Relaxed surfaces of FeTi2Al3 (R-3m)

Miller indices refer to the conventional cell with roughly a = 5.1 Å, c = 12.0 Å. A slab's termination, or an adsorbate's site, needn't be the most stable one. Unless it was free, the lattice is the bulk crystal's, which may come from another functional.

A (10-11) slab (9 Al, 3 Fe and 6 Ti atoms, net moment 1.5 μB), relaxed in r2SCAN with the first 6 atoms held:
18
Lattice="4.9917 0 0 -2.402 4.3757 0 0 0 25.5692" pbc="T T F"
Al 0.094 1.422 11.488
Fe 2.59 1.422 11.488
Al 1.389 3.609 11.488
Ti -1.07 3.587 13.034
Al 1.389 2.132 13.558
Ti 3.847 0.678 14.081
Al -1.078 2.126 7.231
Al 0.207 4.298 7.231
Fe -2.247 4.284 7.694
Ti 1.369 2.144 8.815
Al 3.723 0.751 9.422
Ti -1.14 3.629 9.913
Al 1.408 0.619 15.626
Al 2.724 2.844 15.626
Fe 0.211 2.829 15.67
Ti 3.869 0.664 17.123
Ti 1.322 2.172 17.886
Al -1.094 3.602 17.932

A (02-21) slab (30 Al, 10 Fe and 20 Ti atoms, net moment 1.7 μB), relaxed in r2SCAN:
60
Lattice="8.5915 0 0 3.0092 9.7138 0 0 0 25.531" pbc="T T F"
Fe 8.368 0.05 7.938
Al 6.137 0.781 8.181
Al 2.158 0.647 8.278
Al 8.093 5.478 8.301
Al 4.414 7.938 8.269
Al 2.837 3.133 8.357
Ti 5.681 3.682 8.43
Al 3.53 5.522 8.352
Ti 7.224 8.311 8.429
Ti 8.533 2.548 8.888
Ti 10.124 7.617 8.909
Fe 5.809 6.176 9.397
Fe 4.206 1.316 9.527
Ti 10.053 4.877 10.33
Ti 8.555 0.002 10.367
Al 2.141 1.999 10.556
Al 6.364 2.002 10.57
Al 7.202 4.441 10.589
Al 3.707 6.841 10.561
Al 7.948 6.828 10.605
Al 8.667 9.313 10.584
Ti 4.31 3.987 10.861
Ti 5.854 8.849 10.851
Fe 8.567 2.594 11.617
Fe 10.134 7.571 11.63
Ti 4.257 1.342 12.53
Ti 5.783 6.187 12.523
Al 1.396 0.898 12.765
Al 2.1 3.343 12.755
Al 6.437 3.328 12.761
Al 2.9 5.755 12.765
Al 3.7 8.168 12.776
Al 7.955 8.182 12.77
Ti 7.126 0.455 13.001
Ti 8.609 5.324 13.008
Fe 4.258 3.94 13.901
Fe 5.825 8.917 13.914
Ti 8.538 2.661 14.68
Ti 10.082 7.524 14.67
Al 5.724 2.197 14.947
Al 6.444 4.683 14.926
Al 7.19 7.07 14.942
Al 2.093 4.67 14.97
Al 3.659 9.512 14.975
Al 8.027 9.509 14.961
Ti 2.828 1.795 15.164
Ti 4.339 6.634 15.201
Fe 7.177 0.48 16.004
Fe 8.583 5.334 16.134
Ti 4.268 3.893 16.622
Ti 5.859 8.962 16.643
Ti 7.168 3.2 17.102
Ti 8.711 7.828 17.101
Al 2.271 5.988 17.179
Al 6.299 6.032 17.23
Al 2.963 8.378 17.174
Al 5.246 1.016 17.35
Al 0.633 1.15 17.253
Al 1.386 3.573 17.262
Fe 3.014 1.747 17.593

A (11-23) slab (30 Al, 10 Fe and 20 Ti atoms, net moment 5.2 μB), relaxed in r2SCAN:
60
Lattice="4.9917 0 0 0.1876 16.8349 0 0 0 25.4565" pbc="T T F"
Al 3.688 1.967 7.439
Al 0.353 3.741 8.125
Al 1.465 8.31 8.304
Al 2.764 12.018 8.291
Al 4.052 16.458 8.27
Ti 3.953 6.61 8.418
Ti 1.596 14.878 8.467
Fe 2.932 3.9 8.692
Fe 0.362 11.952 8.721
Ti 1.379 1.037 8.778
Ti 3.985 9.511 8.938
Al 1.443 5.78 9.361
Al 4.046 14.064 9.41
Ti 3.904 1.935 10.311
Ti 1.471 10.318 10.372
Fe 2.697 15.984 10.44
Al 1.362 3.43 10.51
Fe 0.104 7.615 10.462
Al 2.575 7.68 10.621
Al 0.181 16.035 10.606
Al 3.882 11.834 10.662
Ti 3.924 4.972 10.781
Ti 1.488 13.332 10.798
Al 1.408 1.091 11.637
Al 3.985 9.518 11.747
Ti 1.442 5.679 12.416
Ti 4.028 14.095 12.471
Fe 0.167 3.017 12.624
Al 2.661 3.016 12.693
Al 3.978 7.222 12.728
Al 1.576 15.64 12.728
Al 0.304 11.428 12.763
Fe 2.798 11.428 12.832
Ti 3.928 0.349 12.986
Ti 1.523 8.766 13.04
Al 3.971 4.927 13.71
Al 1.557 13.354 13.82
Ti 1.477 1.112 14.658
Ti 4.033 9.473 14.676
Al 4.075 2.611 14.795
Al 0.39 6.765 14.835
Al 1.603 11.015 14.946
Al 2.972 15.245 14.85
Fe 2.861 6.829 14.995
Fe 0.455 15.296 15.017
Ti 1.494 4.126 15.084
Ti 4.053 12.51 15.146
Al 3.91 0.381 16.047
Al 1.521 8.664 16.096
Ti 3.972 4.934 16.518
Fe 2.602 2.492 16.736
Ti 1.586 13.408 16.679
Fe 5.025 10.545 16.765
Ti 4.003 7.834 17.039
Ti 1.556 16.402 16.989
Al 0.201 2.426 17.165
Al 1.5 6.135 17.152
Al 4.092 14.821 17.186
Al 2.612 10.704 17.332
Al 4.268 12.477 18.017

A (11-20) slab (24 Al, 8 Fe and 16 Ti atoms, net moment 3.4 μB), relaxed in r2SCAN:
48
Lattice="8.5915 0 0 3.0092 8.2767 0 0 0 24.8692" pbc="T T F"
Al 2.34 0.159 7.408
Al 9.26 8.117 7.408
Al 7.144 2.09 8.459
Al 4.457 6.186 8.459
Fe 0 0 8.605
Ti 1.424 2.369 8.829
Ti 10.177 5.908 8.829
Ti 4.318 1.433 8.881
Ti 7.282 6.844 8.881
Fe 5.8 4.138 9.063
Al 3.514 4.088 9.651
Al 8.087 4.188 9.651
Al 6.494 0.086 9.972
Al 5.106 8.191 9.972
Fe 1.505 4.138 11.097
Fe 4.296 0 11.243
Ti 8.628 1.556 11.162
Al 2.87 2.056 11.207
Ti 5.768 2.603 11.161
Ti 5.833 5.674 11.161
Al 8.731 6.22 11.207
Ti 2.973 6.72 11.162
Al 7.967 4.105 12.328
Al 3.634 4.172 12.328
Al 2.129 0.034 12.541
Al 9.471 8.243 12.541
Fe 5.8 4.138 13.627
Ti 4.328 1.536 13.708
Al 7.226 2.082 13.662
Ti 1.468 2.582 13.707
Ti 10.132 5.695 13.707
Al 4.375 6.195 13.662
Ti 7.273 6.741 13.708
Fe 0 0 13.773
Al 3.602 4.053 14.897
Al 7.999 4.224 14.897
Al 6.582 0.05 15.219
Al 5.018 8.227 15.219
Fe 4.296 0 15.806
Ti 8.672 1.77 16.04
Ti 5.778 2.706 15.988
Ti 5.823 5.571 15.988
Ti 2.928 6.507 16.04
Fe 1.505 4.138 16.264
Al 2.952 2.048 16.411
Al 8.649 6.229 16.411
Al 7.756 3.979 17.462
Al 3.845 4.298 17.462

A (12-32) slab (42 Al, 14 Fe and 28 Ti atoms, net moment 7.3 μB), relaxed in r2SCAN:
84
Lattice="8.7535 0 0 2.6326 12.8691 0 0 0 25.9337" pbc="T T F"
Al 9.916 6.661 7.408
Fe 8.606 0.345 7.881
Al 0.951 2.44 7.932
Al 9.154 11.884 7.935
Ti 6.659 1.929 8.018
Al 3.486 5.542 8.011
Ti 3.393 8.399 8.099
Al 6.538 8.429 8.147
Ti 9.271 9.045 8.741
Ti 3.639 2.838 8.849
Al 5.746 4.684 8.79
Al 2.62 10.981 8.874
Fe 1.383 4.603 8.963
Fe 7.324 10.802 9.146
Ti 2.079 0.112 9.488
Al 4.983 0.336 9.553
Ti 8.019 6.458 9.561
Al 7.997 3.64 9.673
Al 4.972 10.042 9.671
Al 2.08 6.741 9.818
Ti 4.942 7.136 10.131
Ti 8.032 0.683 10.183
Fe 5.826 2.583 10.395
Fe 2.764 9.043 10.446
Al 1.407 2.657 10.538
Al 7.056 8.916 10.624
Ti 3.565 4.562 11.008
Ti 9.213 10.984 10.959
Al 6.434 4.858 11.296
Al 3.657 1.668 11.372
Al 9.378 8.138 11.421
Al 3.424 11.234 11.377
Ti 6.342 11.63 11.729
Ti 9.391 5.226 11.791
Fe 1.483 0.679 12.107
Al 5.857 0.705 12.104
Fe 7.25 7.081 12.23
Al 2.851 7.241 12.186
Ti 8.01 2.614 12.518
Ti 4.967 9.069 12.6
Al 2.16 2.951 12.953
Al 5.008 6.182 12.967
Al 7.856 9.412 12.981
Al 10.701 12.616 12.967
Ti 5.049 3.295 13.334
Ti 2.006 9.749 13.416
Al 7.165 5.122 13.748
Fe 2.766 5.282 13.704
Al 4.159 11.659 13.83
Fe 8.533 11.684 13.827
Ti 9.379 7.137 14.142
Ti 3.674 0.733 14.205
Al 9.392 4.225 14.513
Al 6.593 1.129 14.556
Al 3.582 7.505 14.638
Al 6.36 10.695 14.561
Ti 6.451 7.802 14.926
Ti 0.804 1.379 14.975
Al 2.961 3.447 15.31
Al 8.609 9.706 15.396
Fe 7.253 3.32 15.488
Fe 4.191 9.781 15.539
Ti 5.074 5.227 15.803
Ti 10.737 11.68 15.75
Al 7.937 5.622 16.116
Al 5.045 2.321 16.263
Al 2.019 8.723 16.261
Ti 1.997 5.905 16.373
Al 5.033 12.027 16.381
Ti 7.938 12.252 16.446
Fe 2.692 1.561 16.788
Fe 8.633 7.76 16.971
Al 7.396 1.382 17.06
Al 4.27 7.679 17.144
Ti 6.377 9.525 17.085
Ti 0.745 3.318 17.193
Al 3.478 3.935 17.787
Ti 6.623 3.964 17.835
Al 6.53 6.821 17.923
Ti 3.357 10.435 17.916
Al 0.862 0.479 17.999
Al 9.065 9.923 18.002
Fe 10.164 12.018 18.052
Al 8.854 5.702 18.526

A (21-31) slab (42 Al, 14 Fe and 28 Ti atoms, net moment 7.1 μB), relaxed in r2SCAN:
84
Lattice="4.9917 0 0 -0.5628 21.9651 0 0 0 26.2418" pbc="T T F"
Al 3.424 5.168 7.471
Al 4.907 2.975 7.948
Ti 0.945 11.22 7.876
Ti 3.712 0.317 7.962
Al 2.172 13.902 7.988
Al 1.158 8.086 8.069
Al 3.372 19.237 8.11
Fe 2.387 2.968 8.273
Fe -0.323 13.751 8.388
Al 3.374 11.825 8.877
Al 1.183 0.991 8.987
Ti 1.096 5.413 8.963
Ti 3.327 16.532 9.013
Ti 3.558 7.095 9.385
Ti 0.757 18.195 9.407
Al 4.609 9.671 9.711
Fe 2.095 9.871 9.687
Al 0.883 15.397 9.659
Al 1.823 20.746 9.779
Fe 4.305 20.973 9.772
Al 3.681 4.276 9.868
Ti 0.874 12.392 10.373
Ti 3.646 1.428 10.494
Al 1.048 7.779 10.629
Al 3.268 18.856 10.667
Ti 3.4 14.152 10.807
Ti 1.162 3.182 10.946
Al 3.398 11.206 11.386
Fe 2.081 16.734 11.394
Al 1.179 0.277 11.5
Al 2.338 5.742 11.536
Fe 4.826 5.736 11.503
Al -0.413 16.76 11.505
Ti 3.491 8.33 12.073
Ti 0.709 19.345 12.109
Al 0.879 14.711 12.22
Al 3.625 3.731 12.367
Ti 0.928 10.099 12.461
Ti 3.115 21.106 12.556
Fe 4.627 12.677 13.046
Al 1.013 7.19 13.121
Al 2.134 12.68 13.054
Al 3.228 18.173 13.121
Fe 2.392 1.704 13.196
Al 4.885 1.7 13.188
Ti 3.341 15.24 13.685
Ti 1.099 4.282 13.781
Al 3.393 10.65 13.875
Al 0.585 21.635 14.022
Ti 0.755 17.001 14.133
Ti 3.528 6.051 14.168
Fe 2.193 8.645 14.739
Al 4.681 8.639 14.706
Al 0.847 14.104 14.742
Al 1.877 19.586 14.737
Fe 4.374 19.612 14.848
Al 3.62 3.175 14.856
Ti 0.864 11.199 15.296
Ti 3.619 0.229 15.435
Al 0.979 6.602 15.613
Al 3.188 17.49 15.575
Ti 3.372 12.953 15.748
Ti 1.153 1.989 15.869
Al 3.337 10.105 16.374
Al 2.409 4.71 16.531
Fe 2.15 15.373 16.47
Al -0.359 15.6 16.463
Fe -0.069 4.509 16.554
Al 0.581 20.949 16.583
Ti 0.707 18.151 16.835
Ti 3.461 7.286 16.857
Ti 3.129 19.814 17.229
Ti 0.931 8.968 17.279
Al 0.844 13.39 17.255
Al 3.645 2.556 17.365
Fe 2.35 0.63 17.854
Fe 4.631 11.412 17.969
Al 3.084 17.109 18.132
Al 0.869 6.295 18.172
Al 4.846 0.479 18.254
Al 2.112 11.406 18.294
Ti 3.307 14.064 18.279
Ti 1.082 3.161 18.366
Al 3.594 9.212 18.771
